Relaxed structures: Fm-3m RbH(100) on Pnma SrCaSn(001)

7 cells of RbH(100) on 3 of SrCaSn(001), with [01-3] along [1-10]; the film is strained by +4.7% and −0.3% in the plane and −0.4% along its normal. The learned potential PET-MAD placed the film on the substrate, for up to three pairs of terminations. DFT then relaxed up to 6 Å on each side of the interface, with the rest of the substrate held and the rest of the film rigid, and the same atoms of each slab alone.

The interface (30 Ca, 49 H, 49 Rb, 30 Sn and 30 Sr atoms), relaxed in r2SCAN+rVV10:
188
Lattice="5.1412 8.4172 0 -10.2823 8.4172 0 0 0 56" pbc="T T F"
Sr -1.285 3.979 6.532
Sr -6.426 12.396 6.532
Sr -1.285 12.396 6.532
Sn -8.996 10.487 7.262
Sn -3.855 10.487 7.262
Sn 1.286 10.487 7.262
Ca -3.862 7.352 7.363
Ca 1.279 7.352 7.363
Ca -3.862 15.769 7.363
Ca -1.285 1.185 8.828
Ca -6.427 9.602 8.828
Ca -1.285 9.602 8.828
Sn -6.43 6.388 9.097
Sn -1.289 6.388 9.097
Sn 3.852 6.388 9.097
Sr -3.856 4.063 9.915
Sr 1.285 4.063 9.915
Sr -3.856 12.48 9.915
Sr -8.996 8.272 11.168
Sr -3.855 8.272 11.168
Sr 1.287 8.272 11.168
Sn -1.285 2.221 11.895
Sn -6.426 10.638 11.895
Sn -1.285 10.638 11.895
Ca -6.426 5.463 12.268
Ca -1.285 5.463 12.268
Ca -6.426 13.88 12.268
Ca 1.285 2.954 13.628
Ca -3.856 11.371 13.628
Ca 1.285 11.371 13.628
Sn -3.856 6.196 14.001
Sn 1.285 6.196 14.001
Sn -3.856 14.613 14.001
Sr -6.426 8.599 14.7
Sr -1.285 8.599 14.7
Sr 3.856 8.599 14.7
Sr -1.285 4.39 16
Sr -6.426 12.807 16
Sr -1.285 12.807 16
Sn -8.997 10.405 16.698
Sn -3.856 10.405 16.698
Sn 1.285 10.405 16.698
Ca -3.856 7.162 17.071
Ca 1.285 7.162 17.071
Ca -3.856 15.58 17.071
Ca -1.285 1.255 18.431
Ca -6.426 9.672 18.431
Ca -1.285 9.672 18.431
Sn -6.426 6.43 18.804
Sn -1.285 6.43 18.804
Sn 3.856 6.43 18.804
Sr -3.856 4.027 19.503
Sr 1.285 4.027 19.503
Sr -3.856 12.444 19.503
Sr -8.997 8.235 20.803
Sr -3.856 8.235 20.803
Sr 1.285 8.235 20.803
Sn -1.285 2.221 21.502
Sn -6.426 10.638 21.502
Sn -1.285 10.638 21.502
Ca -6.426 5.463 21.875
Ca -1.285 5.463 21.875
Ca -6.426 13.88 21.875
Ca 1.285 2.954 23.235
Ca -3.856 11.371 23.235
Ca 1.285 11.371 23.235
Sn -3.856 6.196 23.608
Sn 1.285 6.196 23.608
Sn -3.856 14.613 23.608
Sr -6.415 8.578 24.315
Sr -1.291 8.575 24.323
Sr 3.85 8.587 24.286
Sr -1.294 4.392 25.595
Sr -6.436 12.799 25.565
Sr -1.262 12.768 25.616
Sn 1.299 10.391 26.243
Sn -9.029 10.418 26.292
Sn -3.893 10.348 26.405
Ca 1.299 7.186 26.672
Ca -3.858 15.619 26.694
Ca -3.866 7.155 26.754
Ca -1.318 1.193 27.978
Ca -6.626 9.575 28.145
Ca -1.136 9.584 28.097
Sn 3.876 6.384 28.321
Sn -6.436 6.261 28.426
Sn -1.263 6.383 28.392
Sr -3.951 12.585 28.849
Sr 1.374 4.209 28.989
Sr -3.759 3.978 29.131
H -1.873 2.339 29.957
H -0.176 10.506 29.952
H -7.333 10.719 30.086
Rb -4.075 7.881 30.687
Rb 1.666 8.237 30.766
Rb -3.563 15.384 31.186
H -3.899 12.458 31.395
Rb 0.264 1.71 31.582
H 1.077 4.367 31.568
H -3.925 4.787 31.71
Rb -1.224 12.078 31.799
Rb -6.535 13.236 31.803
Rb -1.346 5.447 31.853
H 4.184 7.734 32.215
Rb -2.864 2.448 34.445
H -7.901 6.656 34.427
Rb -4.901 5.987 34.514
H -4.274 8.984 34.53
Rb -3.664 12.061 34.535
H 0.172 1.936 34.585
H 1.443 7.897 34.639
Rb -7.155 9.644 34.598
H -0.696 11.437 34.625
Rb 0.956 4.859 34.658
H -1.967 5.499 34.699
Rb -1.365 8.504 34.724
H -6.484 12.622 34.699
Rb 4.463 7.331 34.778
Rb 0.127 1.849 37.568
H -2.811 2.451 37.568
H 0.861 4.856 37.568
Rb -2.077 5.457 37.568
H -5.014 6.058 37.568
Rb -7.952 6.659 37.568
Rb 1.595 7.862 37.568
H -1.342 8.463 37.568
Rb -4.28 9.064 37.568
H -7.218 9.665 37.568
Rb -0.608 11.469 37.568
H -3.546 12.07 37.568
Rb -6.483 12.671 37.568
H -5.749 15.678 37.568
H 0.127 1.849 40.538
Rb -2.811 2.451 40.538
Rb 0.861 4.856 40.538
H -2.077 5.457 40.538
Rb -5.014 6.058 40.538
H -7.952 6.659 40.538
H 1.595 7.862 40.538
Rb -1.342 8.463 40.538
H -4.28 9.064 40.538
Rb -7.218 9.665 40.538
H -0.608 11.469 40.538
Rb -3.546 12.07 40.538
H -6.483 12.671 40.538
Rb -5.749 15.678 40.538
Rb 0.127 1.849 43.508
H -2.811 2.451 43.508
H 0.861 4.856 43.508
Rb -2.077 5.457 43.508
H -5.014 6.058 43.508
Rb -7.952 6.659 43.508
Rb 1.595 7.862 43.508
H -1.342 8.463 43.508
Rb -4.28 9.064 43.508
H -7.218 9.665 43.508
Rb -0.608 11.469 43.508
H -3.546 12.07 43.508
Rb -6.483 12.671 43.508
H -5.749 15.678 43.508
H 0.124 1.847 46.491
Rb -2.801 2.459 46.476
Rb 0.871 4.864 46.476
H -2.079 5.454 46.491
Rb -5.004 6.066 46.476
H -7.954 6.657 46.491
H 1.593 7.859 46.491
Rb -1.332 8.471 46.476
H -4.282 9.062 46.491
Rb -7.208 9.674 46.476
H -0.61 11.466 46.491
Rb -3.535 12.078 46.476
H -6.486 12.669 46.491
Rb -5.739 15.686 46.476
Rb 0.125 1.848 49.445
H -2.819 2.442 49.375
H 0.853 4.847 49.375
Rb -2.078 5.455 49.445
H -5.022 6.05 49.375
Rb -7.954 6.657 49.445
Rb 1.594 7.86 49.445
H -1.35 8.455 49.375
Rb -4.282 9.062 49.445
H -7.226 9.657 49.375
Rb -0.61 11.467 49.445
H -3.553 12.062 49.375
Rb -6.485 12.67 49.445
H -5.757 15.669 49.375

The strained slab of Fm-3m RbH(100) alone (49 H and 49 Rb atoms), relaxed in r2SCAN+rVV10:
98
Lattice="5.1412 8.4172 0 -10.2823 8.4172 0 0 0 32" pbc="T T F"
Rb 0.122 1.842 7.091
Rb -2.081 5.449 7.091
Rb -7.957 6.652 7.091
Rb 1.591 7.854 7.091
Rb -4.285 9.057 7.091
Rb -0.612 11.462 7.091
Rb -6.488 12.664 7.091
H -2.82 2.44 7.164
H 0.852 4.845 7.164
H -5.024 6.047 7.164
H -1.351 8.452 7.164
H -7.227 9.655 7.164
H -3.555 12.06 7.164
H -5.758 15.667 7.164
H 0.121 1.841 10.051
Rb -2.814 2.444 10.069
Rb 0.858 4.849 10.069
H -2.082 5.448 10.051
Rb -5.018 6.051 10.069
H -7.958 6.651 10.051
H 1.59 7.853 10.051
Rb -1.345 8.456 10.069
H -4.286 9.056 10.051
Rb -7.221 9.659 10.069
H -0.613 11.461 10.051
Rb -3.549 12.063 10.069
H -6.489 12.663 10.051
Rb -5.752 15.671 10.069
Rb 0.124 1.842 13.032
H -2.814 2.444 13.032
H 0.859 4.848 13.032
Rb -2.079 5.45 13.032
H -5.017 6.051 13.032
Rb -7.955 6.652 13.032
Rb 1.593 7.855 13.032
H -1.345 8.456 13.032
Rb -4.283 9.057 13.032
H -7.22 9.658 13.032
Rb -0.61 11.462 13.032
H -3.548 12.063 13.032
Rb -6.486 12.665 13.032
H -5.751 15.671 13.032
H 0.124 1.842 16.002
Rb -2.814 2.444 16.002
Rb 0.859 4.848 16.002
H -2.079 5.45 16.002
Rb -5.017 6.051 16.002
H -7.955 6.652 16.002
H 1.593 7.855 16.002
Rb -1.345 8.456 16.002
H -4.283 9.057 16.002
Rb -7.22 9.658 16.002
H -0.61 11.462 16.002
Rb -3.548 12.063 16.002
H -6.486 12.665 16.002
Rb -5.751 15.671 16.002
Rb 0.124 1.842 18.972
H -2.814 2.444 18.972
H 0.859 4.848 18.972
Rb -2.079 5.45 18.972
H -5.017 6.051 18.972
Rb -7.955 6.652 18.972
Rb 1.593 7.855 18.972
H -1.345 8.456 18.972
Rb -4.283 9.057 18.972
H -7.22 9.658 18.972
Rb -0.61 11.462 18.972
H -3.548 12.063 18.972
Rb -6.486 12.665 18.972
H -5.751 15.671 18.972
Rb -2.803 2.452 21.939
Rb 0.869 4.857 21.939
Rb -5.007 6.059 21.939
Rb -1.334 8.464 21.939
Rb -7.21 9.666 21.939
Rb -3.538 12.071 21.939
Rb -5.741 15.679 21.939
H 0.122 1.84 21.955
H -2.081 5.447 21.955
H -7.957 6.65 21.955
H 1.591 7.852 21.955
H -4.285 9.055 21.955
H -0.613 11.459 21.955
H -6.488 12.662 21.955
H -2.821 2.436 24.838
H 0.851 4.84 24.838
H -5.025 6.043 24.838
H -1.353 8.448 24.838
H -7.228 9.65 24.838
H -3.556 12.055 24.838
H -5.759 15.663 24.838
Rb 0.122 1.841 24.909
Rb -2.081 5.448 24.909
Rb -7.956 6.65 24.909
Rb 1.591 7.853 24.909
Rb -4.284 9.055 24.909
Rb -0.612 11.46 24.909
Rb -6.488 12.663 24.909
